Relaxed surfaces of Ti3RuO8 (Immm)

Miller indices refer to the conventional cell with roughly a = 6.0 Å, b = 6.6 Å, c = 6.6 Å. A slab's termination, or an adsorbate's site, needn't be the most stable one. Unless it was free, the lattice is the bulk crystal's, which may come from another functional.

A (001) slab (64 O, 8 Ru and 24 Ti atoms), relaxed in r2SCAN+rVV10 with the first 40 atoms held:
96
Lattice="5.9429 0 0 0 12.9201 0 0 0 27.0821" pbc="T T F"
Ti 0 0 11.911
Ru 2.971 0 11.911
O 2.971 1.949 11.911
O 0 1.977 11.911
Ti 1.462 3.23 11.911
Ti 4.481 3.23 11.911
O 0 4.483 11.911
O 2.971 4.511 11.911
Ti 0 6.46 11.911
Ru 2.971 6.46 11.911
O 0 8.437 11.911
O 2.971 8.409 11.911
Ti 1.462 9.69 11.911
Ti 4.481 9.69 11.911
O 0 10.943 11.911
O 2.971 10.971 11.911
O 1.441 0 13.213
O 4.502 0 13.213
O 1.441 6.46 13.213
O 4.502 6.46 13.213
O 1.53 3.23 13.869
O 4.413 3.23 13.869
O 1.53 9.69 13.869
O 4.413 9.69 13.869
Ti 1.509 0 15.171
Ti 4.433 0 15.171
O 0 1.281 15.171
O 2.971 1.253 15.171
Ru 0 3.23 15.171
Ti 2.971 3.23 15.171
O 0 5.179 15.171
O 2.971 5.207 15.171
Ti 1.509 6.46 15.171
Ti 4.433 6.46 15.171
O 0 7.741 15.171
O 2.971 7.713 15.171
Ru 0 9.69 15.171
Ti 2.971 9.69 15.171
O 0 11.639 15.171
O 2.971 11.667 15.171
O 1.476 3.229 7.401
O 4.467 3.229 7.401
O 1.476 9.689 7.401
O 4.467 9.689 7.401
O 0 1.216 8.47
O 2.971 1.213 8.489
Ti 2.971 3.23 8.481
O 0 5.236 8.479
O 2.971 5.246 8.489
O 0 7.676 8.47
O 2.971 7.673 8.489
Ti 2.971 9.69 8.481
O 0 11.696 8.479
O 2.971 11.706 8.489
Ru 0 3.229 8.571
Ru 0 9.689 8.571
Ti 1.499 0 8.773
Ti 4.444 0 8.773
Ti 1.499 6.46 8.773
Ti 4.444 6.46 8.773
O 1.499 3.232 9.93
O 4.444 3.232 9.93
O 1.499 9.692 9.93
O 4.444 9.692 9.93
O 1.45 0.002 10.564
O 4.493 0.002 10.564
O 1.45 6.462 10.564
O 4.493 6.462 10.564
O 1.521 3.228 16.518
O 4.422 3.228 16.518
O 1.521 9.688 16.518
O 4.422 9.688 16.518
O 1.473 6.458 17.153
O 4.47 6.458 17.153
O 1.473 12.918 17.153
O 4.47 12.918 17.153
Ti 1.472 3.23 18.309
Ti 4.471 3.23 18.309
Ti 1.472 9.69 18.309
Ti 4.471 9.69 18.309
Ru 2.971 0.001 18.512
Ru 2.971 6.461 18.512
Ti 0 0 18.602
O 0 2.017 18.593
O 2.971 2.014 18.612
O 0 4.444 18.593
O 2.971 4.454 18.603
Ti 0 6.46 18.602
O 0 8.477 18.593
O 2.971 8.474 18.612
O 0 10.904 18.593
O 2.971 10.914 18.603
O 1.496 0.001 19.681
O 4.447 0.001 19.681
O 1.496 6.461 19.681
O 4.447 6.461 19.681

A (010) slab (64 O, 8 Ru and 24 Ti atoms), relaxed in r2SCAN+rVV10:
96
Lattice="5.9429 0 0 0 13.0388 0 0 0 26.9522" pbc="T T F"
O 0 0 7.247
O 0 6.519 7.247
O 2.971 0 7.29
O 2.971 6.52 7.29
Ti 1.47 0 8.316
Ti 4.472 0 8.316
Ti 1.47 6.52 8.317
Ti 4.473 6.52 8.317
O 1.539 2.013 8.463
O 4.404 2.013 8.463
O 1.533 4.507 8.46
O 4.41 4.507 8.46
O 1.539 8.533 8.463
O 4.404 8.533 8.463
O 1.533 11.027 8.46
O 4.41 11.027 8.46
Ru 0 3.261 8.755
Ru 0 9.781 8.755
Ti 2.971 3.261 8.853
Ti 2.971 9.78 8.854
O 0 6.517 9.768
O 2.971 6.501 9.846
O 0 13.037 9.768
O 2.971 13.02 9.846
O 0 3.274 10.569
O 0 9.794 10.569
O 2.971 3.255 10.65
O 2.971 9.775 10.65
Ti 0 6.517 11.577
Ti 0 13.036 11.577
Ru 2.971 6.511 11.693
Ru 2.971 13.03 11.693
O 1.439 1.309 11.814
O 4.504 1.309 11.814
O 1.443 5.201 11.824
O 4.5 5.201 11.824
O 1.439 7.828 11.814
O 4.504 7.828 11.814
O 1.443 11.721 11.824
O 4.5 11.721 11.824
Ti 1.51 3.254 12.027
Ti 4.433 3.254 12.027
Ti 1.51 9.773 12.027
Ti 4.433 9.773 12.027
O 0 3.251 13.174
O 2.971 3.255 13.166
O 0 9.771 13.174
O 2.971 9.774 13.166
O 0 0.005 13.786
O 2.971 0.008 13.778
O 0 6.524 13.786
O 2.971 6.528 13.778
Ti 1.461 0.006 14.925
Ti 4.482 0.006 14.925
Ti 1.461 6.525 14.925
Ti 4.482 6.525 14.925
O 1.532 1.951 15.139
O 4.411 1.951 15.139
O 1.529 4.578 15.128
O 4.414 4.578 15.128
O 1.532 8.47 15.139
O 4.411 8.47 15.139
O 1.529 11.097 15.128
O 4.414 11.097 15.128
Ru 0 3.268 15.259
Ru 0 9.788 15.259
Ti 2.971 3.262 15.376
Ti 2.971 9.782 15.375
O 0 0.004 16.302
O 0 6.524 16.302
O 2.971 6.505 16.383
O 2.971 13.024 16.383
O 0 3.278 17.106
O 0 9.798 17.106
O 2.971 3.262 17.184
O 2.971 9.781 17.185
Ti 0 -0.001 18.099
Ti 0 6.518 18.099
Ru 2.971 6.518 18.197
Ru 2.971 13.037 18.197
O 1.433 1.246 18.49
O 4.51 1.246 18.49
O 1.438 5.272 18.492
O 4.505 5.272 18.492
O 1.433 7.766 18.49
O 4.51 7.766 18.49
O 1.438 11.791 18.492
O 4.505 11.791 18.492
Ti 1.501 3.259 18.636
Ti 4.442 3.259 18.636
Ti 1.501 9.779 18.636
Ti 4.442 9.779 18.636
O 0 3.259 19.662
O 2.971 3.26 19.705
O 0 9.779 19.662
O 2.971 9.779 19.705

A (011) slab (32 O, 4 Ru and 12 Ti atoms, net moment 0.3 μB), relaxed in r2SCAN+rVV10 with the first 24 atoms held:
48
Lattice="5.467 0 0 -2.2369 4.9884 0 0 0 32.5868" pbc="T T F"
O -1.121 4.266 11.939
O 2.748 1.761 11.959
Ti 2.694 0.054 12.849
Ti 4.283 2.509 12.849
O 4.228 0.802 13.739
O 0.393 3.285 13.759
O 1.489 0.753 14.227
O 3.152 3.322 14.227
Ti 5.397 0.046 15.143
Ru 1.545 2.54 15.143
O -0.063 1.758 16.059
O 1.6 4.327 16.059
O 2.696 1.794 16.528
O -1.139 4.278 16.548
Ti 2.633 0.037 17.438
Ti 4.273 2.571 17.438
O 4.21 0.814 18.348
O 0.341 3.319 18.327
O 1.502 0.85 18.816
O 3.069 3.27 18.816
Ru 5.361 0.068 19.732
Ti 1.509 2.563 19.732
O -0.05 1.855 20.648
O 1.517 4.275 20.648
O 3.07 1.552 7.288
O -0.892 4.118 7.319
Ti 2.616 0.06 8.265
Ti 4.246 2.577 8.265
O 0.566 3.174 9.041
O 4.428 0.673 9.09
O 1.633 0.757 9.639
O 3.207 3.189 9.639
Ru 5.449 0.012 10.517
Ti 1.51 2.563 10.536
O 0.017 1.805 11.435
O 1.591 4.234 11.435
O -1.182 4.306 21.149
O 2.68 1.805 21.167
Ti 2.604 0.096 22.02
Ti 4.208 2.573 22.02
O 4.203 0.819 22.913
O 0.396 3.284 22.932
O 1.532 0.733 23.479
O 3.188 3.29 23.479
Ti 5.212 0.165 24.302
Ru 1.494 2.573 24.292
O 0.109 1.685 25.271
O 1.738 4.199 25.271

A (001) slab (96 O, 12 Ru and 36 Ti atoms), relaxed in r2SCAN+rVV10 with the first 48 atoms held:
144
Lattice="5.9429 0 0 0 12.9201 0 0 0 33.6015" pbc="T T F"
O 1.53 3.23 13.869
O 4.413 3.23 13.869
O 1.53 9.69 13.869
O 4.413 9.69 13.869
Ti 1.509 0 15.171
Ti 4.433 0 15.171
O 0 1.281 15.171
O 2.971 1.253 15.171
Ru 0 3.23 15.171
Ti 2.971 3.23 15.171
O 0 5.179 15.171
O 2.971 5.207 15.171
Ti 1.509 6.46 15.171
Ti 4.433 6.46 15.171
O 0 7.741 15.171
O 2.971 7.713 15.171
Ru 0 9.69 15.171
Ti 2.971 9.69 15.171
O 0 11.639 15.171
O 2.971 11.667 15.171
O 1.53 3.23 16.472
O 4.413 3.23 16.472
O 1.53 9.69 16.472
O 4.413 9.69 16.472
O 1.441 0 17.129
O 4.502 0 17.129
O 1.441 6.46 17.129
O 4.502 6.46 17.129
Ti 0 0 18.431
Ru 2.971 0 18.431
O 2.971 1.949 18.431
O 0 1.977 18.431
Ti 1.462 3.23 18.431
Ti 4.481 3.23 18.431
O 0 4.483 18.431
O 2.971 4.511 18.431
Ti 0 6.46 18.431
Ru 2.971 6.46 18.431
O 0 8.437 18.431
O 2.971 8.409 18.431
Ti 1.462 9.69 18.431
Ti 4.481 9.69 18.431
O 0 10.943 18.431
O 2.971 10.971 18.431
O 1.441 0 19.732
O 4.502 0 19.732
O 1.441 6.46 19.732
O 4.502 6.46 19.732
O 1.472 3.23 7.373
O 4.471 3.23 7.373
O 1.472 9.69 7.373
O 4.471 9.69 7.373
Ti 2.971 3.232 8.442
Ti 2.971 9.692 8.442
O 0 1.222 8.477
O 2.971 1.222 8.506
Ru 0 3.231 8.546
O 0 5.235 8.482
O 2.971 5.241 8.504
O 0 7.682 8.477
O 2.971 7.682 8.506
Ru 0 9.691 8.546
O 0 11.695 8.482
O 2.971 11.701 8.504
Ti 1.499 0.001 8.81
Ti 4.444 0.001 8.81
Ti 1.499 6.461 8.81
Ti 4.444 6.461 8.81
O 1.491 3.234 9.9
O 4.452 3.234 9.9
O 1.491 9.694 9.9
O 4.452 9.694 9.9
O 1.445 0.001 10.585
O 4.498 0.001 10.585
O 1.445 6.461 10.585
O 4.498 6.461 10.585
O 0 1.954 11.889
O 2.971 1.968 11.881
Ti 1.477 3.228 11.851
Ti 4.466 3.228 11.851
O 0 4.508 11.893
O 2.971 4.494 11.877
Ru 2.971 6.458 11.902
O 0 8.414 11.889
O 2.971 8.428 11.881
Ti 1.477 9.688 11.851
Ti 4.466 9.688 11.851
O 0 10.968 11.893
O 2.971 10.954 11.877
Ru 2.971 12.918 11.902
Ti 0 6.458 12.053
Ti 0 12.918 12.053
O 1.45 0.002 13.219
O 4.493 0.002 13.219
O 1.45 6.462 13.219
O 4.493 6.462 13.219
O 1.521 3.228 20.383
O 4.421 3.228 20.383
O 1.521 9.688 20.383
O 4.421 9.688 20.383
Ti 2.971 3.232 21.549
Ti 2.971 9.692 21.549
O 0 1.262 21.721
O 2.971 1.276 21.713
Ru 0 3.232 21.7
O 0 5.196 21.725
O 2.971 5.182 21.708
O 0 7.722 21.721
O 2.971 7.736 21.713
Ru 0 9.692 21.7
O 2.971 11.642 21.708
O 0 11.656 21.725
Ti 1.494 0.002 21.751
Ti 4.449 0.002 21.751
Ti 1.494 6.462 21.751
Ti 4.449 6.462 21.751
O 1.527 3.229 23.016
O 4.416 3.229 23.016
O 1.527 9.689 23.016
O 4.416 9.689 23.016
O 1.481 6.456 23.701
O 4.462 6.456 23.701
O 1.481 12.916 23.701
O 4.462 12.916 23.701
Ti 1.473 3.229 24.792
Ti 4.47 3.229 24.792
Ti 1.473 9.689 24.792
Ti 4.47 9.689 24.792
Ru 2.971 -0.001 25.056
O 0 2.008 25.095
O 2.971 2.008 25.125
O 0 4.449 25.097
O 2.971 4.455 25.12
Ru 2.971 6.46 25.056
O 0 8.468 25.095
O 2.971 8.468 25.125
O 0 10.909 25.097
O 2.971 10.915 25.12
Ti 0 6.458 25.16
Ti 0 12.918 25.16
O 1.5 0 26.228
O 4.443 0 26.228
O 1.5 6.46 26.228
O 4.443 6.46 26.228

A (010) slab (96 O, 12 Ru and 36 Ti atoms), relaxed in r2SCAN+rVV10 with the first 48 atoms held:
144
Lattice="5.9429 0 0 0 13.0388 0 0 0 33.4123" pbc="T T F"
O 0 0 13.838
O 2.971 0 13.81
O 0 6.519 13.838
O 2.971 6.519 13.81
Ti 1.462 0 15.091
Ti 4.481 0 15.091
O 1.53 1.958 15.091
O 4.413 1.958 15.091
Ru 0 3.26 15.091
Ti 2.971 3.26 15.091
O 1.53 4.561 15.091
O 4.413 4.561 15.091
Ti 1.462 6.519 15.091
Ti 4.481 6.519 15.091
O 1.53 8.478 15.091
O 4.413 8.478 15.091
Ru 0 9.779 15.091
Ti 2.971 9.779 15.091
O 1.53 11.081 15.091
O 4.413 11.081 15.091
O 0 0 16.344
O 0 6.519 16.344
O 2.971 0 16.372
O 2.971 6.519 16.372
O 0 3.26 17.04
O 0 9.779 17.04
O 2.971 3.26 17.068
O 2.971 9.779 17.068
Ti 0 0 18.321
Ru 2.971 0 18.321
O 1.441 1.302 18.321
O 4.502 1.302 18.321
Ti 1.509 3.26 18.321
Ti 4.433 3.26 18.321
O 1.441 5.218 18.321
O 4.502 5.218 18.321
Ti 0 6.519 18.321
Ru 2.971 6.519 18.321
O 1.441 7.821 18.321
O 4.502 7.821 18.321
Ti 1.509 9.779 18.321
Ti 4.433 9.779 18.321
O 1.441 11.737 18.321
O 4.502 11.737 18.321
O 0 3.26 19.602
O 2.971 3.26 19.574
O 0 9.779 19.602
O 2.971 9.779 19.574
O 0 -0.001 7.33
O 0 6.519 7.33
O 2.971 -0.001 7.366
O 2.971 6.518 7.366
Ti 1.472 -0.001 8.4
Ti 4.471 -0.001 8.4
O 1.532 4.498 8.447
O 4.411 4.498 8.447
Ti 1.472 6.518 8.4
Ti 4.471 6.518 8.4
O 1.532 11.018 8.447
O 4.411 11.018 8.447
O 1.537 2.018 8.452
O 4.406 2.018 8.452
O 1.537 8.538 8.451
O 4.406 8.538 8.451
Ru 0 3.259 8.716
Ru 0 9.778 8.716
Ti 2.971 3.26 8.808
Ti 2.971 9.779 8.808
O 0 6.515 9.855
O 2.971 6.501 9.912
O 0 13.034 9.855
O 2.971 13.02 9.912
O 0 3.268 10.543
O 0 9.788 10.543
O 2.971 3.254 10.613
O 2.971 9.773 10.613
Ti 0 6.513 11.701
Ti 0 13.032 11.701
O 1.446 1.32 11.841
O 4.497 1.32 11.841
O 1.447 5.187 11.849
O 4.496 5.187 11.849
Ru 2.971 6.509 11.791
O 1.446 7.839 11.841
O 4.497 7.839 11.841
O 1.447 11.706 11.849
O 4.496 11.706 11.849
Ru 2.971 13.029 11.791
Ti 1.503 3.251 11.937
Ti 4.44 3.251 11.937
Ti 1.503 9.77 11.937
Ti 4.44 9.77 11.937
O 0 3.251 13.122
O 2.971 3.255 13.111
O 0 9.771 13.122
O 2.971 9.774 13.111
O 0 0.005 20.302
O 2.971 0.008 20.291
O 0 6.524 20.302
O 2.971 6.528 20.291
Ti 1.468 0.009 21.476
Ti 4.475 0.009 21.476
Ti 1.468 6.528 21.476
Ti 4.475 6.528 21.476
O 1.526 1.94 21.572
O 4.417 1.94 21.572
Ru 0 3.27 21.621
O 1.524 4.592 21.563
O 4.418 4.592 21.563
O 1.526 8.459 21.572
O 4.417 8.459 21.572
Ru 0 9.789 21.621
O 1.524 11.112 21.563
O 4.418 11.112 21.563
Ti 2.971 3.266 21.711
Ti 2.971 9.786 21.711
O 0 0.006 22.799
O 0 6.525 22.799
O 2.971 6.511 22.869
O 2.971 13.03 22.869
O 0 3.278 23.5
O 0 9.797 23.5
O 2.971 3.264 23.557
O 2.971 9.784 23.557
Ti 0 0 24.604
Ti 0 6.519 24.604
Ru 2.971 0.001 24.696
Ru 2.971 6.52 24.696
O 1.434 1.241 24.961
O 4.509 1.241 24.961
Ti 1.5 3.261 25.012
Ti 4.443 3.261 25.012
O 1.439 5.281 24.965
O 4.504 5.281 24.965
O 1.434 7.761 24.961
O 4.509 7.761 24.961
Ti 1.5 9.78 25.012
Ti 4.443 9.78 25.012
O 1.439 11.8 24.965
O 4.504 11.8 24.965
O 0 3.261 26.046
O 0 9.78 26.046
O 2.971 3.26 26.082
O 2.971 9.78 26.082

A (211) slab (48 O, 6 Ru and 18 Ti atoms), relaxed in r2SCAN+rVV10 with the first 24 atoms held:
72
Lattice="5.467 0 0 0.0704 9.1777 0 0 0 28.744" pbc="T T F"
O 3.308 8.228 12.338
O 0.582 3.151 12.361
O 3.321 3.639 12.413
O 0.6 7.76 12.372
Ti 2.116 2.257 13.105
Ti 4.88 4.552 13.125
Ti 2.177 6.846 13.145
Ru 4.916 9.14 13.125
O 0.973 5.464 13.837
O 0.986 0.875 13.911
O 3.694 1.343 13.877
O 3.712 5.952 13.888
O 4.888 3.627 14.833
O 2.18 3.159 14.867
O 2.232 7.727 14.856
O 4.971 8.215 14.907
Ti 3.757 2.245 15.639
Ru 1.028 4.539 15.619
Ti 3.767 6.834 15.599
Ti 1.064 9.128 15.619
O 2.553 0.863 16.331
O 5.292 1.351 16.383
O 2.636 5.451 16.406
O 5.344 5.92 16.372
O 2.856 3.2 7.431
O 0.14 3.624 7.446
O 2.815 7.804 7.433
O 0.094 8.187 7.409
Ti 4.334 2.519 8.185
Ti 4.356 7.076 8.219
Ru 1.641 9.02 8.191
Ti 1.632 4.358 8.256
O 3.216 5.484 8.798
O 3.265 0.882 8.893
O 0.456 1.353 8.902
O 0.494 5.965 8.89
O 4.415 3.201 9.908
O 1.652 3.614 9.906
O 4.453 7.753 9.909
O 1.701 8.254 9.944
Ti 3.212 0.03 10.559
Ru 3.252 4.593 10.616
Ti 0.539 6.742 10.578
Ti 0.508 2.138 10.652
O 4.761 0.884 11.359
O 2.054 1.359 11.394
O 4.839 5.479 11.405
O 2.106 5.941 11.369
O 1.105 8.2 17.339
O 3.819 3.143 17.351
O 1.112 3.617 17.384
O 3.838 7.738 17.375
Ti 5.366 2.364 18.093
Ru 2.692 9.086 18.129
Ti 2.661 4.472 18.184
Ti 5.405 6.938 18.166
O 4.221 0.888 18.838
O 1.458 1.301 18.836
O 4.242 5.426 18.8
O 1.491 5.926 18.835
O 5.417 3.15 19.842
O 2.607 3.62 19.851
O 5.45 7.715 19.855
O 2.727 8.195 19.946
Ti 4.243 0.143 20.488
Ti 1.588 6.603 20.524
Ti 1.541 1.982 20.559
Ru 4.302 4.659 20.552
O 0.266 0.879 21.298
O 3.017 1.301 21.314
O 0.382 5.492 21.334
O 3.128 5.875 21.311

A (013) slab (48 O, 6 Ru and 18 Ti atoms, net moment 2 μB), relaxed in r2SCAN+rVV10 with the first 32 atoms held:
72
Lattice="5.9429 0 0 2.9715 10.2236 0 0 0 27.6705" pbc="T T F"
O 5.943 5.948 11.469
O 2.971 5.975 11.478
O 1.441 0.415 11.674
O 4.502 0.415 11.674
Ti 4.433 7.162 11.878
Ti 7.452 7.162 11.878
O 1.53 3.686 12.082
O 4.413 3.686 12.082
O 2.971 8.349 12.277
O 5.943 8.376 12.286
Ti 0 0 12.908
Ru 2.971 0 12.908
O 2.971 1.847 13.529
O 5.943 1.874 13.538
O 4.502 6.538 13.734
O 7.384 6.538 13.734
Ti 1.462 3.061 13.938
Ti 4.481 3.061 13.938
O 4.413 9.809 14.141
O 7.473 9.809 14.141
O 5.943 4.249 14.337
O 2.971 4.276 14.346
Ru 2.971 6.123 14.967
Ti 5.943 6.123 14.967
O 2.971 7.97 15.589
O 5.943 7.997 15.598
O 1.53 2.437 15.794
O 4.413 2.437 15.794
Ti 4.481 9.184 15.997
Ti 7.405 9.184 15.997
O 4.502 5.708 16.201
O 7.384 5.708 16.201
O 2.971 4.23 7.118
O 5.943 4.085 7.249
O 4.429 8.666 7.642
O 7.456 8.666 7.642
Ti 1.47 5.029 7.832
Ti 4.473 5.029 7.832
O 5.943 6.411 7.982
O 2.971 6.436 8.088
Ti 5.943 8.185 8.611
Ru 2.971 8.214 8.727
O 2.971 10.208 9.307
O 5.943 10.207 9.311
O 1.535 4.517 9.592
O 4.408 4.517 9.592
Ti 1.502 0.995 9.961
Ti 4.441 0.995 9.961
O 4.472 7.823 10.027
O 7.414 7.823 10.027
O 2.971 2.277 10.134
O 5.943 2.287 10.084
Ru 5.943 4.118 10.828
Ti 2.971 4.103 10.928
O 2.971 0.133 16.404
O 5.943 0.161 16.374
Ru 5.943 1.984 17.049
Ti 2.971 1.932 17.137
O 2.971 3.927 17.77
O 4.397 8.522 17.829
O 7.488 8.522 17.829
O 5.943 3.913 17.853
Ti 1.489 5.11 17.903
Ti 4.454 5.11 17.903
O 1.475 1.618 18.177
O 4.468 1.618 18.177
O 5.943 6.243 18.632
O 2.971 6.157 18.693
Ti 2.971 7.995 19.119
Ru 5.943 8.139 19.114
O 4.434 8.09 20.244
O 7.452 8.09 20.244

A (121) slab (64 O, 8 Ru and 24 Ti atoms), relaxed in r2SCAN+rVV10 with the first 36 atoms held:
96
Lattice="10.0262 0 0 4.7807 9.5936 0 0 0 24.967" pbc="T T F"
Ti 2.943 1.009 10.764
Ti 10.347 5.805 10.764
O 1.189 1.847 11.135
O 8.592 6.644 11.135
O 6.241 2.288 11.292
O 3.618 7.085 11.292
Ti 7.945 3.212 11.404
Ti 5.322 8.009 11.404
O 9.65 4.136 11.515
O 7.027 8.933 11.515
O 4.675 4.577 11.673
O 12.079 9.374 11.673
Ti 5.543 0.619 12.044
Ti 2.92 5.416 12.044
O 3.84 1.437 12.413
O 11.243 6.233 12.413
O 8.803 1.904 12.554
O 6.181 6.701 12.554
Ru 10.587 2.816 12.705
Ru 7.964 7.613 12.705
O 2.345 3.728 12.855
O 9.748 8.524 12.855
O 7.308 4.195 12.997
O 4.685 8.992 12.997
Ti 8.227 0.216 13.366
Ti 5.605 5.013 13.366
O 6.473 1.054 13.737
O 3.85 5.851 13.737
O 1.498 1.496 13.894
O 8.902 6.293 13.894
Ti 3.203 2.42 14.006
Ti 10.606 7.217 14.006
O 4.907 3.343 14.117
O 12.311 8.14 14.117
O 9.959 3.785 14.275
O 7.336 8.582 14.275
O 8.512 3.271 7.068
O 5.889 8.068 7.068
O 11.755 4.672 7.304
O 9.132 9.468 7.304
Ru 9.99 4.112 7.697
Ru 7.367 8.909 7.697
O 9.399 0.915 7.849
O 6.776 5.712 7.849
Ti 7.764 1.832 8.223
Ti 5.141 6.629 8.223
O 6.108 2.653 8.586
O 13.511 7.449 8.586
O 7.001 0.062 8.674
O 11.089 2.934 8.747
O 4.379 4.859 8.674
O 8.467 7.731 8.747
Ti 2.655 4.086 8.853
Ti 10.058 8.883 8.853
O 2.043 0.469 9.069
O 9.446 5.266 9.069
Ti 10.264 1.256 9.35
Ti 7.641 6.053 9.35
O 8.588 2.233 9.798
O 3.529 2.641 9.782
O 5.966 7.03 9.798
O 10.932 7.438 9.782
Ru 5.326 3.55 10.005
Ru 12.73 8.346 10.005
O 4.669 0.226 10.33
O 7.073 4.499 10.292
O 12.073 5.023 10.33
O 14.476 9.296 10.292
Ti 8.359 4.691 14.666
Ti 5.736 9.488 14.666
O 9.126 0.698 15.019
O 6.503 5.495 15.019
O 3.997 1.12 15.195
O 11.4 5.916 15.195
Ru 5.736 2.061 15.377
Ru 13.14 6.858 15.377
O 7.502 3.058 15.48
O 2.505 3.48 15.489
O 4.879 7.855 15.48
O 9.909 8.277 15.489
Ti 10.739 4.197 16.247
Ti 8.117 8.994 16.247
O 1.738 0.276 16.29
Ti 8.508 1.808 16.289
O 9.141 5.073 16.29
Ti 5.885 6.604 16.289
O 6.857 0.882 16.734
O 4.235 5.679 16.734
O 4.995 2.916 16.893
Ti 3.484 4.011 16.902
O 12.398 7.713 16.893
Ti 10.888 8.808 16.902
O 9.912 2.619 16.965
O 7.289 7.416 16.965
O 11.921 4.379 17.696
O 9.298 9.175 17.696

A (233) slab (64 O, 8 Ru and 24 Ti atoms, net moment 2.7 μB), relaxed in r2SCAN+rVV10 with the first 36 atoms held:
96
Lattice="9.1779 0 0 -0.042 10.0261 0 0 0 25.8459" pbc="T T F"
O 0.883 3.041 11.386
O 5.472 2.962 11.427
O 1.33 8.018 11.412
O 5.939 8.027 11.43
Ru 4.547 4.742 11.541
Ti 9.136 4.742 11.541
Ti 2.232 9.776 11.53
Ti 6.821 9.734 11.552
O 3.155 1.457 11.652
O 7.764 1.467 11.67
O 8.211 6.443 11.696
O 3.622 6.522 11.655
O 5.472 0.4 12.746
O 0.883 0.32 12.787
O 1.35 5.385 12.79
O 5.919 5.376 12.772
Ti 4.547 2.1 12.901
Ru 9.136 2.1 12.901
Ti 2.232 7.092 12.912
Ti 6.821 7.134 12.89
O 8.211 3.88 13.015
O 7.702 8.841 13.012
O 3.133 8.851 13.03
O 3.622 3.801 13.056
O 1.33 2.734 14.132
O 5.939 2.743 14.15
O 5.43 7.704 14.147
O 0.841 7.784 14.106
Ti 2.232 4.492 14.25
Ti 6.821 4.45 14.272
Ru 4.505 9.484 14.261
Ti 9.094 9.484 14.261
O 3.622 1.238 14.375
O 8.211 1.159 14.416
O 3.113 6.2 14.372
O 7.722 6.209 14.39
O 1.797 5.968 7.225
O 3.285 9.066 7.367
Ti 2.262 7.674 7.834
O 0.682 8.421 8.461
O 1.537 3.291 8.63
O 6.191 3.386 8.591
O 8.061 1.399 8.775
Ti 2.105 5.004 8.774
O 7.926 6.496 8.844
O 5.429 8.285 8.756
Ru 4.415 9.931 8.764
O 3.583 1.53 8.899
Ti 9.121 0.049 9.132
O 3.165 6.718 9.091
Ti 6.9 5.005 9.154
Ti 6.76 2.274 9.941
Ti 2.378 2.423 10.035
O 0.886 5.565 10.031
O 5.493 5.697 10.046
O 5.882 0.602 10.097
O 1.334 0.666 10.08
Ru 9.094 7.317 10.111
O 3.279 4.122 10.203
Ti 4.633 7.441 10.151
O 3.573 9.102 10.282
O 8.116 9.053 10.276
O 7.786 4.004 10.353
O 1.321 0.162 15.497
Ti 6.793 1.715 15.493
O 5.859 0.118 15.581
Ti 2.361 1.923 15.564
O 0.924 5.082 15.6
O 5.519 5.179 15.578
Ti 4.402 6.885 15.624
Ru 9.132 6.906 15.65
O 7.748 3.52 15.731
O 3.202 3.581 15.742
O 3.545 8.57 15.834
O 8.17 8.676 15.77
O 1.006 2.547 16.808
O 5.596 2.564 16.848
O 1.204 7.631 16.844
O 5.847 7.609 16.814
Ti 9.038 4.093 16.858
Ti 2 9.255 16.852
O 3.218 0.91 17.004
O 7.784 0.934 17.102
Ru 4.55 4.333 17.142
O 3.641 5.948 17.077
O 8.324 5.855 17.207
Ti 6.735 9.246 17.368
Ti 6.787 6.519 17.936
Ti 4.576 1.599 17.97
Ru 0.026 1.545 18.126
O 1.139 0.087 18.342
O 5.811 5.11 18.419
O 5.591 0.148 18.451
O 3.863 3.2 18.553
O 8.795 3.309 18.597
O 7.396 8.139 18.634

A (112) slab (64 O, 8 Ru and 24 Ti atoms), relaxed in r2SCAN+rVV10 with the first 38 atoms held:
96
Lattice="10.0262 0 0 -4.7039 9.5512 0 0 0 25.9741" pbc="T T F"
Ti 2.943 3.333 11.037
Ti 5.605 8.108 11.037
O 4.647 2.446 11.173
O -2.718 7.221 11.173
O -0.317 1.977 11.31
O 2.345 6.752 11.31
Ru 7.926 1.13 11.68
Ru 0.561 5.906 11.68
O 6.142 0.283 12.051
O -1.223 5.059 12.051
O 3.84 4.59 12.187
O -3.525 9.366 12.187
Ti 5.543 3.703 12.323
Ti -1.822 8.479 12.323
O 7.298 2.798 12.469
O -0.067 7.574 12.469
O 2.246 2.342 12.577
O 4.907 7.118 12.577
Ti 0.542 1.507 12.987
Ti 3.203 6.282 12.987
O 8.863 0.671 13.397
O 1.498 5.447 13.397
O 3.811 0.215 13.505
O 6.473 4.991 13.505
Ti -1.799 4.086 13.651
Ti 0.862 8.862 13.651
O -0.095 3.199 13.787
O 2.566 7.975 13.787
O 4.967 2.73 13.923
O -2.398 7.506 13.923
Ru 3.184 1.883 14.294
Ru 5.845 6.659 14.294
O 1.4 1.037 14.664
O 4.061 5.812 14.664
O 6.463 0.568 14.801
O -0.903 5.343 14.801
Ti 0.801 4.457 14.937
Ti 3.462 9.232 14.937
O 1.614 0.493 7.253
O 6.194 3.546 8.038
O -1.061 8.324 7.985
O 3.95 8.561 7.97
Ti 0.034 0.156 8.074
O 1.95 6.703 8.338
O -0.662 1.875 8.385
O 4.408 1.217 8.707
Ti 7.599 2.765 8.723
Ru 2.776 0.34 8.818
O 7.009 5.988 8.751
Ti 0.339 7.55 8.752
Ru 5.321 5.026 9.084
Ti 3.083 7.675 9.382
O -1.32 3.962 9.535
O 3.724 4.238 9.491
O -3.717 9.094 9.477
O 1.401 8.758 9.596
O 1.967 2.093 9.716
Ti 0.304 2.871 9.863
O 4.708 6.792 9.912
O 6.969 1.664 9.993
O -0.375 6.401 9.993
Ti -2.142 5.65 10.264
Ti 5.181 0.784 10.365
O 6.258 4.625 10.727
O -1.107 9.403 10.691
O 1.191 4.252 10.8
O 3.917 9.091 10.805
O 7.513 3.164 15.247
O 2.553 3.538 15.174
O 5.15 8.25 15.169
O 0.147 7.937 15.283
Ti -1.436 7.005 15.609
Ti 5.886 2.139 15.71
O 4.12 1.388 15.981
O 6.802 6.125 15.981
O 9.062 0.997 16.062
Ti 3.44 4.919 16.111
O 1.777 5.696 16.258
O 5.064 3.828 16.439
O -2.361 8.583 16.378
O 0.02 3.551 16.483
O 2.758 8.247 16.497
Ti 0.662 0.114 16.592
Ru 8.45 2.763 16.89
Ti 3.406 0.239 17.222
O 6.762 1.801 17.223
Ru 0.968 7.449 17.156
Ti 6.171 5.024 17.251
O -0.664 6.573 17.268
O 1.794 1.087 17.636
O 4.407 5.914 17.589
O 7.576 4.243 17.936
Ti 3.71 7.633 17.9
O 5.117 8.78 18.004
O 0.101 9.017 17.989
O 2.13 7.296 18.721
